Relaxed structures from a DFT study of CoCp2 adsorbed on Ge(100)-(2×1), with one H on each dimer atom

They can include metastable forms and reference structures, such as a clean host or a free molecule. Learned potentials proposed many of the starting structures, and made any amorphous part.

A slab (C10CoGe56H34, net moment 1 μB), relaxed in r2SCAN+rVV10 with the first 32 atoms held:
101
Lattice="11.3135 0 0 0 11.3135 0 0 0 32" pbc="T T F"
H 3.677 0.849 5.007
H 9.331 0.846 5
H 4.808 1.98 5.007
H 10.467 1.982 5
H 0.846 3.674 5
H 6.505 3.677 5.007
H 1.982 4.811 5
H 7.637 4.808 5.007
H 3.674 6.503 5
H 9.334 6.505 5.007
H 4.811 7.639 5
H 10.465 7.637 5.007
H 0.849 9.334 5.007
H 6.503 9.331 5
H 1.98 10.465 5.007
H 7.639 10.467 5
Ge 2.828 0 5.937
Ge 8.485 0 5.937
Ge 0 2.828 5.937
Ge 5.657 2.828 5.937
Ge 2.828 5.657 5.937
Ge 8.485 5.657 5.937
Ge 0 8.485 5.937
Ge 5.657 8.485 5.937
Ge 1.414 1.414 7.352
Ge 7.071 1.414 7.352
Ge 4.243 4.243 7.352
Ge 9.899 4.243 7.352
Ge 1.414 7.071 7.352
Ge 7.071 7.071 7.352
Ge 4.243 9.899 7.352
Ge 9.899 9.899 7.352
Ge 11.292 0.021 8.759
Ge 8.507 2.807 8.759
Ge 2.806 2.851 8.757
Ge 0.023 5.634 8.757
Ge 5.635 5.679 8.759
Ge 2.851 8.463 8.759
Ge 8.462 8.507 8.757
Ge 5.679 11.291 8.757
Ge 4.243 1.414 10.081
Ge 7.071 4.243 10.086
Ge 9.899 7.07 10.081
Ge 1.415 9.899 10.086
Ge 9.899 1.414 10.254
Ge 1.415 4.242 10.252
Ge 4.243 7.071 10.255
Ge 7.071 9.899 10.252
Ge 2.83 0.003 11.445
Ge 5.656 2.825 11.446
Ge 8.489 5.657 11.446
Ge 11.31 8.484 11.444
Ge 0.002 2.829 11.713
Ge 2.828 5.655 11.713
Ge 5.658 8.485 11.714
Ge 8.484 11.312 11.713
Ge 1.499 1.335 13.003
Ge 6.987 1.493 13.003
Ge 4.324 4.155 13.003
Ge 9.82 4.326 13.004
Ge 7.158 6.989 13.004
Ge 1.327 7.15 13
Ge 9.979 9.814 13.003
Ge 4.163 9.986 13.001
Ge 6.196 5.117 14.249
Ge 2.289 9.024 14.242
Ge 5.126 0.532 14.269
Ge 3.36 2.295 14.271
Ge 7.957 3.356 14.257
Ge 10.782 6.188 14.269
Ge 9.019 7.954 14.27
Ge 0.528 10.785 14.255
H 5.509 0.152 15.712
H 2.979 2.676 15.713
H 8.327 2.986 15.705
H 5.82 5.491 15.691
H 11.164 5.806 15.711
H 8.639 8.336 15.713
H 2.663 8.645 15.683
H 0.16 11.152 15.705
H 3.053 5.881 15.849
H 5.431 8.248 15.819
C 3.052 5.873 16.93
C 5.45 8.267 16.899
H 4.575 4.325 17.432
H 7.005 6.754 17.412
H 1.518 7.437 17.425
H 3.887 9.805 17.384
C 6.285 7.491 17.733
C 4.625 9.1 17.736
C 3.843 5.046 17.758
C 2.231 6.704 17.772
Co 4.247 7.089 18.11
C 3.581 5.43 19.109
C 2.528 6.401 19.116
C 5.913 7.774 19.082
C 4.941 8.825 19.081
H 4.061 5.018 19.983
H 2.106 6.874 19.988
H 6.335 7.309 19.961
H 4.475 9.261 19.951

A slab (C10CoGe56H34, net moment 1 μB), relaxed in r2SCAN+rVV10 with the first 32 atoms held:
101
Lattice="11.3135 0 0 0 11.3135 0 0 0 32" pbc="T T F"
H 3.677 0.849 5.007
H 9.331 0.846 5
H 4.808 1.98 5.007
H 10.467 1.982 5
H 0.846 3.674 5
H 6.505 3.677 5.007
H 1.982 4.811 5
H 7.637 4.808 5.007
H 3.674 6.503 5
H 9.334 6.505 5.007
H 4.811 7.639 5
H 10.465 7.637 5.007
H 0.849 9.334 5.007
H 6.503 9.331 5
H 1.98 10.465 5.007
H 7.639 10.467 5
Ge 2.828 0 5.937
Ge 8.485 0 5.937
Ge 0 2.828 5.937
Ge 5.657 2.828 5.937
Ge 2.828 5.657 5.937
Ge 8.485 5.657 5.937
Ge 0 8.485 5.937
Ge 5.657 8.485 5.937
Ge 1.414 1.414 7.352
Ge 7.071 1.414 7.352
Ge 4.243 4.243 7.352
Ge 9.899 4.243 7.352
Ge 1.414 7.071 7.352
Ge 7.071 7.071 7.352
Ge 4.243 9.899 7.352
Ge 9.899 9.899 7.352
Ge 11.29 0.022 8.757
Ge 8.507 2.806 8.757
Ge 2.807 2.851 8.759
Ge 0.021 5.636 8.759
Ge 5.634 5.68 8.757
Ge 2.85 8.463 8.757
Ge 8.463 8.508 8.759
Ge 5.678 11.292 8.759
Ge 4.243 1.415 10.086
Ge 7.071 4.243 10.08
Ge 9.899 7.072 10.087
Ge 1.413 9.9 10.08
Ge 9.899 1.415 10.252
Ge 1.414 4.243 10.254
Ge 4.242 7.071 10.252
Ge 7.071 9.9 10.255
Ge 2.824 0 11.445
Ge 5.657 2.834 11.445
Ge 8.484 5.654 11.445
Ge 0.003 8.487 11.447
Ge 8.486 0.003 11.714
Ge 11.312 2.829 11.713
Ge 2.829 5.659 11.713
Ge 5.655 8.485 11.713
Ge 1.493 1.331 13.003
Ge 6.991 1.503 13.001
Ge 4.326 4.165 13.004
Ge 9.815 4.323 13.004
Ge 7.15 6.985 13.001
Ge 1.335 7.156 13.005
Ge 9.986 9.821 13.003
Ge 4.155 9.981 13
Ge 5.118 0.54 14.243
Ge 9.021 7.949 14.246
Ge 3.357 2.301 14.255
Ge 7.954 3.363 14.27
Ge 6.187 5.126 14.27
Ge 10.783 6.187 14.257
Ge 2.296 9.018 14.27
Ge 0.533 10.784 14.271
H 5.495 0.162 15.682
H 2.989 2.669 15.705
H 8.336 2.982 15.712
H 5.806 5.509 15.712
H 11.152 5.818 15.706
H 8.64 8.328 15.685
H 2.68 8.637 15.712
H 0.153 11.167 15.713
H 8.28 11.145 15.821
H 5.825 8.703 15.863
C 5.828 8.709 16.943
C 8.291 11.162 16.901
H 6.702 1.33 17.408
H 9.763 9.569 17.425
H 7.426 7.241 17.46
H 4.362 10.311 17.452
C 7.446 0.621 17.74
C 9.056 10.318 17.749
C 6.686 7.956 17.787
C 5.074 9.57 17.782
Co 7.068 9.949 18.13
C 7.778 0.342 19.11
C 8.773 10.66 19.116
C 6.371 8.262 19.156
C 5.378 9.26 19.153
H 7.309 0.786 19.974
H 6.852 7.838 20.023
H 4.952 9.745 20.017
H 9.21 10.194 19.985

A slab (C10CoGe56H34, net moment 1 μB), relaxed in r2SCAN+rVV10 with the first 32 atoms held:
101
Lattice="11.3135 0 0 0 11.3135 0 0 0 32" pbc="T T F"
H 3.677 0.849 5.007
H 9.331 0.846 5
H 4.808 1.98 5.007
H 10.467 1.982 5
H 0.846 3.674 5
H 6.505 3.677 5.007
H 1.982 4.811 5
H 7.637 4.808 5.007
H 3.674 6.503 5
H 9.334 6.505 5.007
H 4.811 7.639 5
H 10.465 7.637 5.007
H 0.849 9.334 5.007
H 6.503 9.331 5
H 1.98 10.465 5.007
H 7.639 10.467 5
Ge 2.828 0 5.937
Ge 8.485 0 5.937
Ge 0 2.828 5.937
Ge 5.657 2.828 5.937
Ge 2.828 5.657 5.937
Ge 8.485 5.657 5.937
Ge 0 8.485 5.937
Ge 5.657 8.485 5.937
Ge 1.414 1.414 7.352
Ge 7.071 1.414 7.352
Ge 4.243 4.243 7.352
Ge 9.899 4.243 7.352
Ge 1.414 7.071 7.352
Ge 7.071 7.071 7.352
Ge 4.243 9.899 7.352
Ge 9.899 9.899 7.352
Ge 11.292 0.022 8.759
Ge 2.806 2.85 8.759
Ge 8.508 2.807 8.757
Ge 0.021 5.634 8.757
Ge 5.635 5.68 8.759
Ge 2.852 8.463 8.757
Ge 8.462 8.507 8.759
Ge 5.679 11.29 8.757
Ge 4.241 1.409 10.083
Ge 7.071 4.242 10.084
Ge 9.9 7.07 10.084
Ge 1.419 9.9 10.083
Ge 9.899 1.416 10.252
Ge 1.412 4.243 10.252
Ge 4.244 7.074 10.255
Ge 7.068 9.898 10.255
Ge 5.657 2.822 11.441
Ge 8.487 5.654 11.448
Ge 0.006 8.484 11.44
Ge 2.832 11.31 11.454
Ge 8.483 0.001 11.71
Ge -0.001 2.828 11.714
Ge 2.827 5.659 11.709
Ge 5.655 8.487 11.722
Ge 1.495 1.333 13.004
Ge 6.984 1.492 13.005
Ge 4.322 4.156 12.988
Ge 9.817 4.324 13.009
Ge 7.156 6.985 13.007
Ge 1.336 7.157 13.004
Ge 9.986 9.82 12.988
Ge 4.16 9.982 13.023
Ge 9.03 7.959 14.249
Ge 5.12 0.539 14.274
Ge 3.357 2.303 14.259
Ge 7.95 3.355 14.262
Ge 6.181 5.113 14.251
Ge 10.787 6.19 14.261
Ge 2.29 9.02 14.273
Ge 0.526 10.783 14.259
H 5.997 8.14 15.577
H 5.491 0.18 15.722
H 2.982 2.691 15.702
H 8.319 2.986 15.712
H 5.786 5.472 15.693
H 11.155 5.823 15.712
H 8.671 8.35 15.691
H 2.649 8.649 15.721
H 0.137 11.158 15.702
H 8.331 5.784 16.626
C 5.779 8.389 16.604
H 7.288 9.958 17.085
H 4.194 6.919 17.157
C 4.843 7.732 17.447
C 6.47 9.331 17.407
C 8.114 6.029 17.655
H 6.396 4.694 18.145
H 9.501 7.721 18.079
Co 6.705 7.482 18.279
C 8.716 7.061 18.418
C 7.082 5.468 18.453
C 4.862 8.366 18.737
C 5.87 9.348 18.714
H 6.175 9.972 19.54
H 4.252 8.092 19.583
C 8.141 7.051 19.736
C 7.137 6.066 19.759
H 8.405 7.717 20.543
H 6.484 5.834 20.586

A slab (C10CoGe56H34, net moment 1 μB), relaxed in r2SCAN+rVV10 with the first 32 atoms held:
101
Lattice="11.3135 0 0 0 11.3135 0 0 0 32" pbc="T T F"
H 3.677 0.849 5.007
H 9.331 0.846 5
H 4.808 1.98 5.007
H 10.467 1.982 5
H 0.846 3.674 5
H 6.505 3.677 5.007
H 1.982 4.811 5
H 7.637 4.808 5.007
H 3.674 6.503 5
H 9.334 6.505 5.007
H 4.811 7.639 5
H 10.465 7.637 5.007
H 0.849 9.334 5.007
H 6.503 9.331 5
H 1.98 10.465 5.007
H 7.639 10.467 5
Ge 2.828 0 5.937
Ge 8.485 0 5.937
Ge 0 2.828 5.937
Ge 5.657 2.828 5.937
Ge 2.828 5.657 5.937
Ge 8.485 5.657 5.937
Ge 0 8.485 5.937
Ge 5.657 8.485 5.937
Ge 1.414 1.414 7.352
Ge 7.071 1.414 7.352
Ge 4.243 4.243 7.352
Ge 9.899 4.243 7.352
Ge 1.414 7.071 7.352
Ge 7.071 7.071 7.352
Ge 4.243 9.899 7.352
Ge 9.899 9.899 7.352
Ge 11.292 0.022 8.759
Ge 2.806 2.85 8.759
Ge 8.507 2.807 8.757
Ge 0.021 5.635 8.757
Ge 5.635 5.68 8.759
Ge 2.852 8.464 8.757
Ge 8.462 8.507 8.759
Ge 5.678 11.29 8.757
Ge 4.24 1.409 10.082
Ge 7.071 4.242 10.084
Ge 9.899 7.07 10.084
Ge 1.418 9.9 10.083
Ge 9.898 1.416 10.252
Ge 1.411 4.243 10.252
Ge 4.242 7.073 10.255
Ge 7.067 9.898 10.255
Ge 5.656 2.822 11.439
Ge 8.486 5.655 11.448
Ge 0.004 8.484 11.441
Ge 2.83 11.31 11.454
Ge 8.481 0.002 11.709
Ge 11.311 2.829 11.714
Ge 2.825 5.659 11.709
Ge 5.653 8.487 11.722
Ge 1.493 1.333 13.004
Ge 6.983 1.492 13.003
Ge 4.319 4.155 12.986
Ge 9.816 4.325 13.009
Ge 7.153 6.986 13.006
Ge 1.333 7.157 13.005
Ge 9.983 9.82 12.988
Ge 4.158 9.981 13.022
Ge 6.178 5.112 14.248
Ge 5.119 0.538 14.273
Ge 3.356 2.302 14.259
Ge 7.949 3.355 14.261
Ge 10.783 6.192 14.263
Ge 9.025 7.962 14.251
Ge 2.287 9.021 14.273
Ge 0.523 10.784 14.259
H 5.96 8.139 15.583
H 5.491 0.178 15.721
H 2.982 2.691 15.701
H 8.316 2.986 15.711
H 5.782 5.469 15.689
H 11.152 5.824 15.713
H 8.661 8.355 15.692
H 2.645 8.652 15.722
H 0.135 11.159 15.701
H 8.309 5.785 16.613
C 5.723 8.359 16.613
H 4.155 6.85 17.109
H 7.196 9.943 17.151
C 4.787 7.667 17.427
C 6.386 9.295 17.447
C 8.08 6.01 17.643
H 6.38 4.638 18.095
H 9.435 7.718 18.107
Co 6.641 7.429 18.278
C 7.05 5.42 18.423
C 8.659 7.039 18.427
C 4.775 8.271 18.731
C 5.768 9.269 18.746
H 4.157 7.967 19.561
H 6.051 9.879 19.59
C 7.085 5.994 19.74
C 8.07 6.999 19.74
H 6.429 5.739 20.557
H 8.315 7.656 20.56

A slab (C10CoGe56H34, net moment 1 μB), relaxed in r2SCAN+rVV10 with the first 32 atoms held:
101
Lattice="11.3135 0 0 0 11.3135 0 0 0 32" pbc="T T F"
H 3.677 0.849 5.007
H 9.331 0.846 5
H 4.808 1.98 5.007
H 10.467 1.982 5
H 0.846 3.674 5
H 6.505 3.677 5.007
H 1.982 4.811 5
H 7.637 4.808 5.007
H 3.674 6.503 5
H 9.334 6.505 5.007
H 4.811 7.639 5
H 10.465 7.637 5.007
H 0.849 9.334 5.007
H 6.503 9.331 5
H 1.98 10.465 5.007
H 7.639 10.467 5
Ge 2.828 0 5.937
Ge 8.485 0 5.937
Ge 0 2.828 5.937
Ge 5.657 2.828 5.937
Ge 2.828 5.657 5.937
Ge 8.485 5.657 5.937
Ge 0 8.485 5.937
Ge 5.657 8.485 5.937
Ge 1.414 1.414 7.352
Ge 7.071 1.414 7.352
Ge 4.243 4.243 7.352
Ge 9.899 4.243 7.352
Ge 1.414 7.071 7.352
Ge 7.071 7.071 7.352
Ge 4.243 9.899 7.352
Ge 9.899 9.899 7.352
Ge 11.291 0.021 8.759
Ge 8.507 2.807 8.759
Ge 2.806 2.851 8.757
Ge 0.022 5.634 8.757
Ge 5.635 5.679 8.759
Ge 2.85 8.463 8.759
Ge 8.462 8.507 8.757
Ge 5.679 11.291 8.757
Ge 4.242 1.413 10.08
Ge 7.07 4.242 10.087
Ge 9.898 7.07 10.081
Ge 1.414 9.898 10.086
Ge 9.898 1.413 10.254
Ge 1.413 4.241 10.252
Ge 4.242 7.07 10.255
Ge 7.07 9.899 10.252
Ge 2.829 0.002 11.445
Ge 5.655 2.823 11.446
Ge 8.488 5.657 11.446
Ge 11.309 8.483 11.446
Ge 0 2.828 11.713
Ge 2.826 5.654 11.713
Ge 5.657 8.485 11.714
Ge 8.483 11.312 11.713
Ge 1.497 1.333 13.003
Ge 6.985 1.492 13.004
Ge 4.321 4.153 13.001
Ge 9.818 4.325 13.004
Ge 7.156 6.989 13.002
Ge 1.325 7.149 13.001
Ge 9.977 9.814 13.004
Ge 4.161 9.984 13.002
Ge 6.192 5.117 14.245
Ge 2.288 9.021 14.244
Ge 5.124 0.53 14.27
Ge 3.358 2.293 14.27
Ge 7.954 3.356 14.257
Ge 10.778 6.186 14.27
Ge 9.015 7.953 14.271
Ge 0.528 10.783 14.256
H 5.505 0.148 15.713
H 2.975 2.675 15.712
H 8.323 2.988 15.706
H 5.811 5.493 15.684
H 11.16 5.803 15.712
H 8.633 8.334 15.713
H 2.665 8.639 15.683
H 0.16 11.152 15.706
H 3.002 5.824 15.829
H 5.449 8.274 15.85
C 2.99 5.813 16.909
C 5.447 8.272 16.93
H 4.579 4.338 17.427
H 6.917 6.678 17.446
H 1.515 7.409 17.421
H 3.845 9.741 17.442
C 3.833 5.047 17.752
C 2.223 6.664 17.752
C 6.204 7.42 17.772
C 4.586 9.029 17.773
Co 4.208 7.039 18.128
C 3.503 5.342 19.121
C 2.5 6.33 19.12
C 5.894 7.734 19.141
C 4.906 8.736 19.142
H 3.975 4.907 19.988
H 2.062 6.801 19.986
H 6.322 7.254 20.008
H 4.427 9.166 20.007

The free adsorbate (C10CoH10, net moment 1 μB), relaxed in r2SCAN+rVV10:
21
C10CoH10
Co 0 0 -0.002
C -1.189 -1.218 -1.19
C -2.017 -0.39 -0.348
C -1.729 -0.7 0.994
C -0.67 -1.666 0.987
C -0.406 -2.05 -0.364
H -1.186 -1.207 -2.269
H -2.73 0.342 -0.696
H -2.158 -0.235 1.868
H -0.192 -2.078 1.862
H 0.33 -2.767 -0.69
C 0.382 2.012 -0.384
C 0.707 1.746 0.96
C 1.674 0.689 0.96
C 2.045 0.403 -0.39
C 1.204 1.172 -1.22
H -0.355 2.717 -0.736
H 0.249 2.188 1.831
H 2.096 0.225 1.839
H 2.761 -0.336 -0.711
H 1.183 1.153 -2.299
